Relaxed structures: Fd-3m La2Hf2O7(110) on P21/c Ba2TiO4(10-1)

1 cell of La2Hf2O7(110) on 1 of Ba2TiO4(10-1), with [1-10] along [010]; the film is strained by +0.8% and −2.2% in the plane and +0.7% along its normal. The learned potential PET-MAD placed the film on the substrate, for up to three pairs of terminations. DFT then relaxed up to 6 Å on each side of the interface, with the rest of the substrate held and the rest of the film rigid, and the same atoms of each slab alone.

The interface (24 Ba, 20 Hf, 20 La, 118 O and 12 Ti atoms), relaxed in r2SCAN+rVV10:
194
Lattice="7.6536 0 0 0 10.497 0 0 0 51.2" pbc="T T F"
O 0.936 0.413 6.513
O 4.827 2.398 6.629
Ba 2.191 2.599 6.991
O 3.703 9.778 7.233
Ba 6.048 0.283 7.457
O 5.271 5.269 7.638
Ti 5.717 3.523 7.714
O 7.555 3.457 7.67
Ti 1.97 10.087 7.727
Ba 3.798 7.308 7.925
Ba 0.019 6.218 8.161
O 1.312 8.497 8.299
O 1.928 0.828 9.093
O 5.297 2.916 9.383
O 2.398 5.77 9.354
O 5.892 7.609 9.419
O 6.219 10.436 10.266
Ba 0.02 2.288 10.555
O 7.563 5.057 10.579
Ba 4.984 5.149 10.726
Ti 5.535 8.811 10.733
Ba 3.81 1.307 10.936
Ti 1.672 5.25 10.923
Ba 1.205 8.904 10.923
O 3.757 8.923 10.938
O 2.439 3.667 11.369
O 2.032 6.476 12.22
O 6.312 8.313 12.318
O 1.341 0.73 12.353
O 5.622 2.567 12.452
O 5.209 5.358 13.392
O 3.91 0.063 13.65
Ba 3.83 7.769 13.711
Ba 6.448 0.152 13.756
Ti 5.966 3.741 13.796
Ti 2.139 0.236 13.918
Ba 2.622 3.825 13.958
Ba 0.004 6.705 14.002
O 0.083 3.913 14.064
O 1.383 9.116 14.322
O 1.795 1.409 15.262
O 5.168 3.247 15.361
O 2.486 6.16 15.396
O 5.859 7.997 15.494
O 6.271 0.291 16.435
O 7.57 5.494 16.692
Ba 7.65 2.702 16.754
Ba 5.032 5.582 16.798
Ti 5.514 9.171 16.838
Ba 3.823 1.638 17.045
Ti 1.687 5.666 16.96
Ba 1.205 9.255 17
O 3.744 9.344 17.107
O 2.444 4.049 17.364
O 2.032 6.84 18.305
O 1.341 1.093 18.438
O 6.312 8.677 18.403
O 5.622 2.931 18.536
O 5.277 5.73 19.525
O 3.894 0.456 19.66
Ba 3.832 8.139 19.709
Ba 6.432 0.469 19.824
Ti 5.999 4.092 19.87
Ti 2.154 0.598 20.017
Ba 2.651 4.171 20.072
O 0.094 4.227 20.244
Ba 0.079 7.136 20.159
O 1.504 9.434 20.361
O 2.341 6.392 21.299
O 1.895 1.609 21.532
O 5.267 3.627 21.475
O 5.701 8.675 21.554
O 6.355 0.909 22.38
Ba 5.129 6.14 22.495
Ba 0.035 3.059 22.693
O 2.34 4.17 22.804
O 0.054 6.227 22.986
Ti 5.763 9.805 23.005
Ti 1.854 5.89 23.05
Ba 3.98 2.251 23.236
Ba 1.825 9.42 23.16
O 3.144 7.223 23.577
O 4.137 10.292 23.636
O 7.06 9.177 24.112
O 5.039 5.567 25.113
O 1.713 5.634 25.155
La 7.231 7.212 25.4
Hf 3.428 6.882 25.564
O 1.89 8.351 25.826
O 4.932 8.191 25.958
O 3.405 3.079 27.2
O 7.224 2.782 27.275
La 1.482 4.365 27.303
La 5.318 4.37 27.298
O 7.228 5.81 27.321
O 7.24 8.928 27.314
O 3.37 6.082 27.439
O 3.41 10.339 27.395
Hf 1.568 9.46 27.496
Hf 5.25 9.456 27.484
O 5.669 0.444 28.838
O 1.144 0.45 28.823
O 1.819 8.246 28.979
O 4.989 8.258 28.989
La 3.408 1.727 29.052
Hf 7.228 1.809 29.083
Hf 3.405 6.882 29.349
La 7.229 6.881 29.32
O 1.16 3.04 29.571
O 5.644 3.036 29.576
O 1.807 5.662 29.626
O 4.997 5.656 29.61
O 3.401 0.454 31.107
O 7.234 0.92 31.128
O 3.402 3.534 31.179
Hf 1.489 4.306 31.169
Hf 5.313 4.305 31.169
O 7.227 5.179 31.17
O 3.401 7.824 31.175
O 7.231 8.314 31.17
La 1.467 9.671 31.187
La 5.338 9.671 31.178
O 1.147 3.03 32.73
O 5.656 3.03 32.73
O 1.829 5.654 32.73
O 4.974 5.656 32.727
La 3.401 1.718 33.07
Hf 7.229 1.719 33.071
Hf 3.401 6.966 33.069
La 7.228 6.966 33.069
O 1.146 0.406 33.412
O 5.658 0.405 33.412
O 1.828 8.28 33.407
O 4.974 8.278 33.41
O 7.228 2.566 34.981
O 3.401 3.03 34.981
La 1.488 4.342 34.982
La 5.315 4.344 34.981
O 7.229 5.655 34.982
O 3.402 6.121 34.982
O 7.229 8.744 34.985
Hf 1.489 9.588 34.981
Hf 5.314 9.591 34.982
O 3.402 10.437 34.978
O 1.148 0.407 36.55
O 5.655 0.406 36.553
O 1.829 8.279 36.553
O 4.974 8.278 36.553
La 3.401 1.718 36.892
Hf 7.228 1.717 36.892
Hf 3.402 6.967 36.894
La 7.228 6.967 36.894
O 1.147 3.03 37.233
O 5.655 3.031 37.23
O 1.831 5.653 37.235
O 4.973 5.654 37.236
O 3.403 0.407 38.805
O 7.229 0.873 38.806
O 3.402 3.495 38.809
Hf 1.488 4.343 38.805
Hf 5.316 4.34 38.805
O 7.229 5.188 38.802
O 3.401 7.814 38.804
O 7.228 8.279 38.805
La 1.488 9.593 38.805
La 5.315 9.591 38.806
O 1.15 3.023 40.339
O 5.653 3.024 40.339
O 1.809 5.67 40.358
O 4.995 5.671 40.355
La 7.226 6.834 40.637
Hf 3.401 6.896 40.638
La 3.4 1.747 40.842
Hf 7.228 1.786 40.83
O 1.802 8.243 41.022
O 5.001 8.242 41.025
O 1.127 0.426 41.156
O 5.676 0.424 41.156
Hf 1.582 9.461 42.535
Hf 5.223 9.463 42.536
O 7.227 2.826 42.616
O 3.4 3.157 42.597
O 3.405 6.162 42.552
O 3.403 10.355 42.576
La 1.46 4.314 42.745
La 5.34 4.317 42.741
O 7.227 5.897 42.695
O 7.23 8.981 42.851
O 1.909 8.321 44.173
O 4.897 8.32 44.174
Hf 3.402 6.813 44.376
La 7.231 7.158 44.512
O 1.715 5.69 44.708
O 5.086 5.684 44.711

The strained slab of Fd-3m La2Hf2O7(110) alone (20 Hf, 20 La and 70 O atoms), relaxed in r2SCAN+rVV10:
110
Lattice="7.6536 0 0 0 10.497 0 0 0 33.6" pbc="T T F"
O 1.712 5.708 7.069
O 5.094 5.712 7.069
La 7.22 7.169 7.265
Hf 3.399 6.827 7.404
O 1.906 8.328 7.601
O 4.896 8.329 7.6
O 7.226 9.011 8.902
La 1.472 4.357 9.044
La 5.329 4.356 9.046
O 7.227 2.84 9.144
O 3.4 3.16 9.138
O 7.227 5.897 9.091
O 3.4 6.18 9.226
Hf 1.575 9.456 9.246
Hf 5.225 9.457 9.246
O 3.4 10.348 9.203
O 1.12 0.42 10.617
O 5.679 0.421 10.617
O 1.785 8.229 10.746
O 5.014 8.23 10.746
La 3.4 1.731 10.885
Hf 7.227 1.8 10.902
La 7.228 6.832 11.173
Hf 3.4 6.899 11.174
O 1.163 3 11.428
O 5.636 3.001 11.426
O 1.823 5.643 11.423
O 4.977 5.643 11.422
O 3.4 0.44 12.929
O 7.226 0.894 12.946
O 3.4 3.524 13.01
Hf 1.496 4.291 12.98
Hf 5.304 4.291 12.98
O 7.227 5.176 12.975
O 3.4 7.839 12.978
O 7.226 8.299 12.972
La 1.456 9.676 12.978
La 5.343 9.675 12.979
O 1.145 3.025 14.544
O 5.654 3.025 14.544
O 1.827 5.65 14.544
O 4.973 5.651 14.541
La 3.399 1.713 14.885
Hf 7.227 1.714 14.885
Hf 3.399 6.961 14.883
La 7.226 6.961 14.883
O 1.144 0.401 15.227
O 5.656 0.4 15.226
O 1.826 8.275 15.221
O 4.972 8.273 15.224
O 7.226 2.561 16.795
O 3.399 3.026 16.796
La 1.486 4.337 16.797
La 5.313 4.339 16.796
O 7.228 5.65 16.796
O 3.4 6.117 16.797
O 7.226 8.739 16.8
Hf 1.487 9.584 16.796
Hf 5.312 9.586 16.796
O 3.4 10.432 16.792
O 1.146 0.402 18.365
O 5.653 0.401 18.368
O 1.827 8.274 18.368
O 4.972 8.274 18.368
La 3.399 1.713 18.707
Hf 7.226 1.713 18.707
Hf 3.4 6.963 18.709
La 7.226 6.962 18.709
O 1.145 3.025 19.048
O 5.653 3.027 19.045
O 1.829 5.649 19.05
O 4.971 5.65 19.05
O 3.401 0.402 20.62
O 7.227 0.868 20.62
O 3.4 3.49 20.623
Hf 1.486 4.338 20.62
Hf 5.314 4.335 20.619
O 7.227 5.184 20.616
O 3.399 7.809 20.619
O 7.226 8.274 20.619
La 1.486 9.588 20.619
La 5.313 9.586 20.62
O 1.148 3.018 22.154
O 5.651 3.019 22.154
O 1.807 5.665 22.173
O 4.993 5.666 22.169
La 7.224 6.829 22.451
Hf 3.399 6.891 22.452
Hf 7.226 1.781 22.645
La 3.398 1.742 22.657
O 1.8 8.238 22.836
O 4.999 8.238 22.839
O 1.125 0.421 22.971
O 5.674 0.419 22.97
Hf 1.58 9.456 24.349
O 7.225 2.822 24.43
O 3.398 3.152 24.412
O 3.403 6.157 24.366
Hf 5.221 9.458 24.35
O 3.401 10.35 24.391
O 7.225 5.893 24.51
La 1.458 4.31 24.559
La 5.338 4.312 24.556
O 7.228 8.977 24.666
O 1.907 8.316 25.987
O 4.895 8.315 25.988
Hf 3.4 6.809 26.191
La 7.229 7.154 26.326
O 1.713 5.685 26.522
O 5.084 5.679 26.525
